Relaxed structures: amorphous Si80N20 at 2.248 g/cm³

A learned potential made each cell by melting and quenching, and DFT then relaxed it at 0 K.

A cell of the glass, at a fixed density (20 N and 80 Si atoms), relaxed in r2SCAN+rVV10:
100
Lattice="12.3126 0 0 0 12.3126 0 0 0 12.3126" pbc="T T T"
Si 0.509 0.656 0.036
Si 11.885 3.367 0.027
Si 4.739 5.964 0.056
Si 3.351 3.935 0.257
Si 3.433 8.11 0.328
N 9.608 5.83 0.494
Si 8.387 0.928 0.632
Si 6.823 2.568 0.622
N 12.247 4.909 0.603
Si 1.628 5.413 0.578
Si 11.254 6.302 0.61
N 7.521 4.151 0.741
N 0.186 2.093 1.063
Si 8.479 7.061 1.126
Si 6.608 5.527 1.413
Si 0.588 11.059 1.45
Si 7.352 11.386 1.645
Si 10.665 10.611 1.77
Si 2.269 9.415 1.917
N 11.512 7.211 2.077
Si 3.366 2.563 2.226
N 1.801 5.973 2.212
Si 3.433 11.558 2.256
Si 9.48 0.222 2.47
Si 0.982 2.521 2.609
Si 5.688 2.494 2.72
Si 10.045 7.889 2.758
Si 0.691 7.068 2.969
N 10.355 9.571 3.17
Si 5.595 11.325 3.224
N 1.488 8.563 3.289
Si 1.469 4.747 3.46
Si 5.517 4.915 3.494
Si 1.406 11.748 3.577
Si 3.537 3.83 4.249
N 0.442 5.934 4.279
Si 6.131 0.949 4.418
Si 10.128 1.6 4.513
Si 0.246 1.205 4.639
Si 1.51 9.646 4.677
Si 5.536 9.445 4.755
Si 5.655 6.894 4.873
Si 9.684 7.31 4.936
Si 10.25 9.606 4.991
Si 11.514 5.899 5.493
Si 8.143 0.972 5.707
Si 4.575 2.086 5.848
Si 10.354 3.882 5.899
Si 3.474 9.574 5.922
Si 7.691 6.991 6.034
Si 3.783 7.262 6.34
Si 12.193 9.42 6.42
Si 8.764 11.025 6.427
Si 7.117 9.307 6.551
N 5.568 3.052 6.946
Si 8.458 4.899 6.977
Si 0.51 1.189 7.117
Si 7.288 2.841 7.13
Si 0.05 7.087 7.343
Si 2.203 5.964 7.443
Si 3.515 0.917 7.774
N 1.985 1.83 7.815
Si 11.088 2.681 7.833
Si 2.893 10.879 7.885
Si 0.45 11.188 8.014
Si 4.678 3.308 8.448
Si 2.296 3.466 8.52
Si 6.3 9.428 8.724
N 7.66 2.446 8.796
Si 9.127 11.708 8.789
Si 9.244 1.693 9.011
N 4.549 1.611 9.078
Si 8.86 5.689 9.205
Si 11.264 6.229 9.335
Si 3.279 7.036 9.3
Si 4.039 9.335 9.289
Si 0.092 4.024 9.353
N 5.656 4.37 9.424
Si 7.25 7.437 9.723
Si 6.977 11.408 9.925
Si 7.013 3.464 10.051
Si 5.306 6.002 10.064
Si 11.133 11.384 10.144
Si 5.399 0.995 10.499
N 8.304 4.552 10.493
Si 2.168 2.642 10.872
N 0.467 3.179 10.866
N 11.407 0.522 11.223
N 6.296 2.364 11.24
Si 11.822 7.669 11.152
Si 9.941 1.552 11.276
Si 1.816 7.175 11.261
Si 4.325 10 11.542
N 2.087 0.937 11.551
Si 8.177 8.494 11.619
Si 10.42 9.576 11.678
N 10.203 3.16 12.016
Si 6.723 10.253 11.971
Si 3.564 0.009 12.065
Si 8.968 4.411 12.102

A cell of the glass, at a fixed density (20 N and 80 Si atoms), relaxed in r2SCAN+rVV10:
100
Lattice="12.3126 0 0 0 12.3126 0 0 0 12.3126" pbc="T T T"
Si 8.385 8.628 0.003
Si 9.087 11.622 0.011
Si 6.134 10.59 0.12
Si 2.31 1.627 0.214
N 9.484 9.981 0.309
Si 0.27 0.289 0.359
Si 11.175 9.602 0.686
N 11.002 6.4 0.779
N 0.083 10.887 1.022
Si 9.475 2.911 1.196
Si 2.295 6.211 1.2
Si 2.724 8.607 1.428
N 8.409 7.764 1.475
Si 0.059 5.747 1.752
N 5.866 10.168 1.798
Si 5.626 6.308 1.887
Si 9.997 7.241 1.937
Si 5.784 1.525 1.972
Si 9.501 0.69 2.138
Si 3.553 2.543 2.066
N 10.942 8.691 2.175
Si 11.754 1.457 2.348
Si 4.91 8.711 2.302
Si 1.192 10.183 2.331
Si 11.199 3.777 2.448
Si 3.807 4.911 2.667
Si 7.668 6.939 2.81
Si 6.024 11.568 2.858
N 9.287 6.262 3.202
N 2.757 2.242 3.625
Si 11.945 8.956 3.591
Si 7.989 0.034 4.01
Si 1.331 1.288 3.964
Si 0.638 6.875 3.973
Si 2.227 11.468 4.046
Si 6.589 2.147 4.227
Si 9.801 4.902 4.176
N 3.794 4.553 4.432
Si 4.726 8.862 4.616
Si 4.542 11.207 4.6
Si 6.888 7.844 4.873
Si 3.599 2.926 5.001
Si 2.743 7.562 5.215
N 5.111 2.031 5.271
Si 7.734 3.997 5.301
Si 11.558 5.751 5.521
Si 11.282 10.09 5.646
Si 4.052 5.665 5.75
Si 9.133 10.935 5.871
Si 6.382 5.894 6.007
Si 1.048 10.935 6.033
Si 5.114 0.522 6.232
Si 1.025 2.122 6.22
Si 8.527 8.63 6.291
N 2.602 2.948 6.444
Si 1.853 8.932 6.94
Si 12.134 3.988 6.966
Si 10.433 7.207 6.959
Si 8.086 2.844 7.397
N 3.839 5.115 7.464
Si 3.396 0.039 7.747
Si 1.035 0.304 7.749
Si 11.917 8.839 7.734
Si 7.04 0.675 7.895
Si 2.635 3.92 7.943
Si 10.172 3.54 8.13
Si 5.208 6.099 8.108
Si 8.59 11.198 8.226
N 0.946 4.442 8.28
Si 7.564 8.968 8.409
Si 3.399 10.017 8.353
Si 5.228 8.483 8.716
Si 10.112 5.837 8.852
N 2.941 2.981 9.408
Si 3.808 1.457 9.502
Si 7.326 3.496 9.568
Si 8.37 7.095 9.737
Si 6.042 1.599 9.884
Si 0.228 4.547 9.951
Si 6.539 5.587 9.985
Si 12.033 0.632 10.08
Si 10.978 2.715 10.139
N 11.407 5.981 10.144
Si 11.931 9.658 10.119
Si 10.247 11.481 10.066
Si 1.998 10.386 10.266
Si 2.259 3.622 10.952
Si 5.435 8.205 11.07
N 9.2 7.532 11.211
Si 3.353 12.211 11.243
Si 8.803 2.645 11.292
Si 3.059 5.758 11.353
Si 10.9 7.059 11.457
N 11.7 8.635 11.574
N 6.824 9.143 11.731
Si 3.559 9.459 11.721
N 4.552 11.01 11.789
Si 5.311 6.032 11.886
Si 6.94 1.19 12.028
N 7.349 11.812 12.246

A cell of the glass, at a fixed density (20 N and 80 Si atoms), relaxed in r2SCAN+rVV10:
100
Lattice="12.3126 0 0 0 12.3126 0 0 0 12.3126" pbc="T T T"
Si 3.421 0.61 0.003
Si 0.349 1.335 0.08
N 11.115 4.758 0.085
Si 2.271 4.769 0.167
Si 5.58 9.996 0.515
Si 3.889 6.398 0.877
Si 8.648 6.804 0.923
N 0.334 6.727 1.409
Si 9.239 11.789 1.599
Si 7.484 1.152 1.677
Si 3.89 8.749 1.677
Si 7.62 10.053 1.677
Si 10.531 4.619 1.75
N 7.115 6.957 1.793
Si 2.114 10.261 1.918
Si 6.283 5.4 2.032
N 9.929 6.261 2.01
Si 11.198 7.531 2.019
Si 1.061 5.248 2.061
Si 3.095 0.043 2.286
Si 0.835 1.192 2.441
N 4.566 5.614 2.358
Si 8.818 2.995 2.514
N 11.986 4.368 2.622
Si 11.065 0.028 3.142
Si 7.058 8.232 3.055
N 2.024 4.612 3.427
Si 5.893 0.922 3.528
N 4.407 12.238 3.501
Si 0.667 3.352 3.613
Si 7.256 4.197 3.813
Si 3.763 4.829 3.766
Si 4.829 8.751 3.905
Si 9.77 1.704 4.216
Si 10.934 8.388 4.173
Si 5.193 3.014 4.273
Si 1.702 10.115 4.314
Si 8.708 7.707 4.559
Si 11.712 10.625 4.627
Si 4.044 10.979 4.721
Si 7.802 0.65 5.266
Si 11.419 3.015 5.35
Si 8.411 5.521 5.408
N 4.035 5.638 5.381
Si 3.865 7.394 5.643
Si 1.684 8.307 5.944
Si 11.832 7.156 5.98
Si 10.618 5.025 6.232
Si 4.227 2.566 6.417
Si 8.436 8.781 6.53
Si 8.673 11.116 6.589
Si 11.145 11.626 6.706
Si 12.063 1.462 6.912
Si 4.665 4.879 6.927
Si 4.349 11.946 7.037
N 5.124 1.227 7.127
Si 2.108 1.569 7.337
Si 6.979 5.43 7.336
Si 6.886 1.357 7.413
N 1.702 9.175 7.487
N 2.642 12.166 7.504
Si 10.427 8.136 7.644
Si 4.58 8.051 7.904
Si 6.952 7.775 8.014
Si 1.582 10.864 8.1
N 5.312 10.994 8.111
N 12.14 11.131 8.079
Si 7.753 3.418 8.416
Si 10.129 4.091 8.402
Si 7.038 11.387 8.37
Si 11.403 9.775 8.934
Si 11.585 2.348 9.022
Si 3.927 6.051 8.996
N 0.522 6.762 8.99
Si 1.039 8.458 9.011
Si 1.539 3.067 9.281
Si 4.561 10.002 9.433
Si 11.098 6.783 9.527
Si 1.665 5.552 9.584
N 10.279 5.257 9.723
Si 7.679 9.397 9.688
Si 2.269 10.087 10.218
Si 9.767 10.026 10.623
Si 7.612 2.898 10.783
Si 5.89 8.67 10.933
Si 10.556 1.728 11.098
Si 5.215 6.363 11.103
N 9.335 3.025 11.242
N 11.237 7.282 11.231
Si 9.797 4.694 11.312
N 1.313 5.635 11.283
Si 5.167 11.748 11.294
Si 7.08 0.762 11.648
Si 2.236 2.538 11.551
Si 9.262 12.111 11.563
Si 6.82 4.824 12.009
N 8.442 5.545 12.04
Si 12.202 6.124 12.11
Si 1.511 11.441 12.105
Si 10.254 8.369 12.254

A cell of the glass, at a fixed density (20 N and 80 Si atoms), relaxed in r2SCAN+rVV10:
100
Lattice="12.3126 0 0 0 12.3126 0 0 0 12.3126" pbc="T T T"
Si 9.456 4.076 0.157
Si 4.611 7.809 0.207
Si 3.626 4.077 0.349
Si 3.808 0.704 0.367
Si 7.404 5.238 0.47
Si 6.013 1.454 0.77
Si 0.129 6.179 0.849
N 3.381 11.375 0.842
Si 11.629 0.786 1.157
Si 0.362 2.838 1.243
Si 9.433 1.866 1.268
Si 3.802 5.956 1.621
Si 2.621 2.406 1.755
Si 10.817 4.93 1.911
Si 5.895 8.56 2.037
Si 8.25 8.656 2.012
Si 1.786 6.739 2.477
Si 2.858 11.332 2.527
N 11.671 3.539 2.585
Si 8.321 6.419 2.73
Si 0.604 12.185 2.943
N 4.809 5.5 3.013
Si 2.161 9.013 2.987
Si 6.027 1.97 3.102
N 9.89 5.755 3.152
Si 8.427 1.853 3.52
Si 5.671 6.853 3.688
Si 5.853 10.217 3.703
Si 0.282 10.054 3.777
Si 4.82 12.296 3.848
Si 4.714 4.037 3.975
N 7.261 6.375 4.141
Si 8.147 9.955 4.083
Si 2.579 3.092 4.199
Si 11.945 3.298 4.308
N 1.167 4.12 4.548
Si 1.275 5.84 4.667
Si 10.492 5.823 4.816
Si 8.813 12.176 4.756
Si 0.3 1.034 4.936
N 4.88 7.346 5.146
N 10.593 4.089 5.189
N 12.032 6.499 5.243
Si 2.382 9.769 5.269
Si 4.684 9.077 5.367
Si 9.078 3.255 5.488
Si 11.178 9.709 5.588
N 5.032 4.562 5.669
N 9.347 6.771 5.701
Si 7.776 6.014 5.803
N 2.476 6.256 5.834
Si 9.072 8.554 5.826
N 7.76 4.304 5.917
Si 2.456 1.429 6.032
Si 10.898 12.058 5.978
Si 4.797 0.695 6.136
Si 4.186 6.042 6.113
N 6.17 1.911 6.337
Si 12.079 7.796 6.515
Si 7.732 1.013 6.601
Si 6.248 3.653 6.579
Si 2.055 7.835 6.576
N 9 2.228 6.893
N 7.121 6.6 7.339
Si 5.407 9.389 7.576
N 4.422 6.315 7.842
Si 7.55 8.271 7.809
Si 5.248 11.632 8.061
Si 3.708 7.853 8.215
Si 10.696 0.218 8.274
N 6.107 4.108 8.284
Si 2.184 1.139 8.418
Si 5.981 5.834 8.498
Si 7.495 11.982 8.494
Si 9.567 2.296 8.619
Si 10.998 8.521 8.573
Si 9.445 10.671 9.033
Si 0.518 9.937 9.111
Si 0.348 12.296 9.402
Si 5.797 3.011 9.658
Si 3.618 11.973 9.713
Si 2.519 9.121 9.755
Si 7.686 1.559 9.88
Si 3.455 2.379 9.98
Si 10.342 6.775 10.117
Si 8.225 7.885 10.246
Si 10.616 4.299 10.341
N 3.419 10.421 10.509
Si 2.546 4.448 10.648
Si 6.365 6.663 10.944
N 3.583 0.876 10.969
Si 9.543 11.126 11.357
Si 0.405 4.291 11.619
Si 0.688 9.532 11.632
Si 11.875 11.706 11.592
Si 11.355 7.859 11.982
Si 8.086 0.67 12.05
Si 5.853 3.589 12.061
Si 9.246 8.968 12.205
Si 3.136 9.944 12.182

A cell of the glass, at a fixed density (20 N and 80 Si atoms), relaxed in r2SCAN+rVV10:
100
Lattice="12.3126 0 0 0 12.3126 0 0 0 12.3126" pbc="T T T"
Si 4.491 11.277 0.028
Si 1.862 6.493 0.095
Si 2.589 0.399 0.193
Si 10.479 3.441 0.21
Si 0.151 4.917 0.416
Si 11.558 9.672 0.43
Si 6.301 0.43 0.685
N 11.005 1.839 0.742
N 3.092 2.032 0.653
Si 10.415 0.17 0.755
N 11.773 11.355 0.917
Si 8.433 4.549 1.135
Si 3.27 9.487 1.218
Si 8.317 6.971 1.381
Si 4.767 7.733 1.653
Si 0.957 12.096 1.751
Si 10.129 8.392 1.992
Si 12.018 1.711 2.236
Si 4.807 5.385 2.24
N 9.544 0.137 2.27
Si 7.891 11.931 2.342
Si 2.932 1.808 2.447
Si 0.705 3.751 2.368
Si 5.985 1.689 2.663
Si 6.819 3.995 2.86
N 2.267 3.354 2.981
Si 6.757 8.095 2.967
Si 8.402 9.738 2.999
Si 1.945 10.263 3.007
N 7.003 0.532 3.532
N 4.412 1.732 3.451
Si 10.581 0.479 3.666
Si 3.096 4.639 3.757
Si 11.006 7.25 3.957
Si 0.093 5.274 4.069
Si 0.408 8.825 4.217
N 1.806 5.601 4.508
Si 11.406 10.77 4.854
N 4.131 4.022 4.989
Si 4.623 2.367 5.056
Si 7.263 0.751 5.241
Si 2.826 9.6 5.242
Si 9.232 10.023 5.245
Si 7.181 3.795 5.285
N 1.654 8.262 5.37
Si 9.506 1.354 5.519
N 6.305 2.238 5.512
Si 6.706 8.438 5.454
Si 2.202 6.676 5.825
Si 11.506 4.164 5.965
N 3.94 6.64 6
Si 9.589 7.802 5.985
N 6.322 5.036 6.224
Si 4.622 5.05 6.256
N 7.877 7.389 6.27
Si 4.571 8.254 6.314
Si 7.235 10.783 6.317
N 3.763 1.762 6.438
Si 0.225 2.085 6.444
Si 2.222 0.989 6.47
Si 9.208 3.686 6.591
Si 2.145 11.055 6.949
Si 12.077 10.945 7.111
Si 7.305 6.037 7.223
Si 10.913 0.672 7.255
N 1.77 6.101 7.435
N 8.696 5.093 7.618
N 3.949 4.355 7.733
Si 0.142 5.509 7.665
Si 3.718 2.655 7.975
Si 10.911 7.257 7.988
N 4.397 8.601 8.067
Si 9.586 2.156 8.49
Si 3.052 5.612 8.587
Si 1.524 1.953 8.664
N 6.428 6.508 8.709
Si 3.461 9.992 8.652
Si 11.815 9.322 8.814
Si 7.031 11.045 8.815
Si 9.501 5.643 9.088
Si 4.811 7.195 9.103
Si 0.283 3.877 9.392
Si 8.134 0.701 9.592
Si 4.757 11.514 9.919
Si 4.611 1.708 9.962
Si 1.549 9.861 9.97
Si 10.404 3.642 10.123
Si 7.49 6.076 10.111
Si 2.084 0.085 10.193
Si 8.041 9.728 10.623
Si 10.396 9.808 10.597
Si 2.024 4.729 10.692
Si 6.726 1.836 11.069
Si 9.253 11.739 11.179
Si 3.507 3.109 11.634
Si 7.06 4.166 11.56
Si 4.921 7.177 11.581
Si 7.252 7.745 11.704
Si 1.426 8.836 12.095
Si 4.944 4.861 12.252

A cell of the glass, at a fixed density (20 N and 80 Si atoms), relaxed in r2SCAN+rVV10:
100
Lattice="12.3126 0 0 0 12.3126 0 0 0 12.3126" pbc="T T T"
Si 3.459 3.749 0.021
Si 6.846 6.008 0.152
Si 1.603 11.3 0.325
Si 8.822 11.426 0.324
Si 1.654 8.89 0.357
N 12.145 11.362 0.446
Si 11.65 4.19 0.621
Si 10.945 6.481 0.607
Si 3.552 7.714 0.85
Si 6.634 10.564 1.024
Si 3.155 0.523 1.308
Si 6.846 2.173 1.321
Si 1.622 4.243 1.448
Si 5.184 3.741 1.541
N 5.91 5.343 1.503
Si 8.765 6.53 1.481
Si 10.964 11.072 1.663
Si 12.255 8.058 1.793
Si 5.501 0.191 1.925
Si 10.542 2.735 2.341
N 8.438 8.059 2.296
N 11.13 9.392 2.259
N 3.681 6.911 2.365
Si 6.757 8.571 2.483
Si 2.185 2.27 2.656
Si 8.374 3.537 2.748
Si 5.432 6.516 2.69
N 8.713 5.308 2.77
Si 2.214 6.151 3.031
N 0.765 7.166 3.157
Si 9.756 8.812 3.193
Si 11.071 0.602 3.314
Si 4.221 2.889 3.611
Si 5.405 0.872 4.129
N 10.395 7.46 4.072
N 5.64 5.746 4.242
Si 9.587 5.907 4.181
N 7.637 3.396 4.327
Si 0.673 1.849 4.384
N 11.166 5.186 4.449
Si 11.941 6.757 4.436
Si 11.248 3.46 4.483
Si 6.539 9.618 4.595
N 2.719 5.724 4.667
Si 8.785 10.337 4.655
Si 4.275 4.847 4.949
Si 9.331 0.281 4.957
Si 7.387 1.761 4.993
Si 7.022 4.901 5.063
Si 4.939 11.205 5.288
N 8.43 5.863 5.463
N 0.386 7.072 5.969
Si 1.891 6.154 6.164
Si 1.671 1.979 6.571
Si 10.373 2.728 6.656
Si 6.91 8.84 6.77
Si 9.817 9.461 6.784
Si 5.733 4.336 6.91
Si 10.411 11.784 6.979
Si 8.802 6.478 7.089
N 8.541 8.255 7.096
Si 6.654 2.201 7.179
Si 3.761 10.844 7.328
Si 6.171 11.068 7.332
Si 11.963 1.253 7.473
Si 1.274 4.22 7.464
N 10.464 6.039 7.481
Si 11.787 7.199 7.509
Si 3.31 7.146 7.766
N 11.029 8.728 7.85
Si 3.076 0.683 7.992
Si 11.172 4.463 7.98
Si 5.589 7.546 8.134
Si 8.704 2.076 8.281
Si 5.417 0.724 8.399
Si 6.954 5.699 8.407
Si 2.907 9.207 8.828
Si 2.55 5.399 9.151
Si 9.634 12.309 9.156
Si 0.614 6.724 9.592
Si 10.546 8.869 9.622
Si 12.017 1.73 9.778
Si 4.986 8.924 9.936
Si 1.957 0.84 10.117
N 11.049 0.273 10.248
Si 1.09 8.885 10.323
N 11.877 9.789 10.305
Si 8.643 3.061 10.392
Si 10.885 3.93 10.384
Si 8.693 10.496 10.366
Si 6.823 4.649 10.523
Si 10.778 6.567 10.589
Si 5.787 0.624 10.72
Si 4.336 5.088 10.701
Si 6.3 10.593 10.938
N 1.43 11.692 10.924
Si 12.014 11.372 10.989
Si 5.066 7.244 11.519
Si 3.673 1.54 11.564
Si 7.875 1.281 11.773
